Relaxed structures: In0.8125Ga0.1875As0.0625P0.9375/In0.6875Al0.3125As0.5P0.5 on InP(001)

Each layer is strained to the substrate's lattice, and an alloy is one quasirandom cell.

A superlattice of the two layers (Al6As16Ga4In38P32), relaxed in r2SCAN:
96
Lattice="8.3226 0 0 0 8.3226 0 0 0 34.6257" pbc="T T T"
In 4.16 4.219 0.797
In 8.311 4.231 0.785
In 8.321 8.241 0.782
In 4.151 8.258 0.836
P 6.237 4.167 2.231
P 2.074 4.296 2.253
P 2.052 8.18 2.299
P 6.258 8.311 2.259
In 2.088 2.097 3.585
In 6.234 2.094 3.681
Ga 2.062 6.214 3.672
In 6.259 6.222 3.694
P 4.051 6.24 4.982
P 4.126 2.078 5.082
P 0.106 6.144 5.07
As 0.04 2.185 5.187
In 4.12 4.196 6.483
Ga 0.049 4.251 6.523
In 0.042 8.247 6.518
In 4.11 8.285 6.484
P 6.341 4.188 7.792
P 1.989 4.272 7.921
P 6.231 8.316 7.881
P 2.084 8.22 8.01
In 2.058 2.105 9.302
In 6.267 2.111 9.292
Ga 2.063 6.227 9.301
In 6.256 6.227 9.302
P 4.053 6.22 10.612
P 4.152 2.1 10.729
P 0.106 6.244 10.662
P 0.011 2.082 10.78
In 4.117 8.277 12.115
In 0.05 4.201 12.173
In 4.111 4.206 12.15
In 0.044 8.286 12.18
P 6.233 4.191 13.532
P 6.222 8.297 13.542
P 2.09 4.261 13.693
P 2.102 8.224 13.684
In 2.126 2.081 15.046
In 6.195 2.093 14.951
Ga 2.087 6.242 15.027
In 6.242 6.234 15.017
P 0.101 6.234 16.37
P 4.066 6.224 16.368
P 4.196 2.103 16.504
As 8.288 2.094 16.492
In 4.142 4.214 17.934
In 8.313 8.247 17.916
In 4.176 8.277 17.854
In 0.025 4.245 17.957
P 2.088 4.184 19.417
As 2.107 8.318 19.398
As 6.241 4.288 19.52
As 6.219 8.193 19.478
In 2.105 2.124 20.875
In 6.217 2.061 20.93
In 2.082 6.218 20.918
Al 6.261 6.261 20.976
P 8.249 6.334 22.291
As 0.03 1.988 22.422
As 4.247 6.228 22.412
As 4.128 2.095 22.519
Al 0.056 8.231 23.715
In 0.005 4.242 23.753
Al 4.152 4.197 23.819
Al 4.102 8.286 23.768
As 6.256 8.304 24.988
P 6.152 4.175 25.079
P 2.167 4.28 25.145
P 2.067 8.185 25.062
In 2.063 2.057 26.455
In 6.27 2.1 26.506
Al 2.095 6.247 26.499
In 6.222 6.22 26.553
P 0.116 6.222 27.842
P 4.04 6.245 27.885
P 0.013 2.095 27.956
As 4.159 2.075 28.012
In 0.005 8.286 29.337
In 0.051 4.194 29.395
In 4.165 8.232 29.446
In 4.114 4.248 29.459
P 2.061 4.182 30.929
As 2.05 8.311 30.924
As 6.265 4.279 30.963
As 6.282 8.195 30.97
In 2.079 2.123 32.39
In 6.24 2.076 32.406
In 2.017 6.209 32.439
Al 6.306 6.236 32.442
As 4.261 6.248 33.802
P 8.216 6.232 33.847
As 0.013 2.08 33.953
As 4.144 2.07 33.96
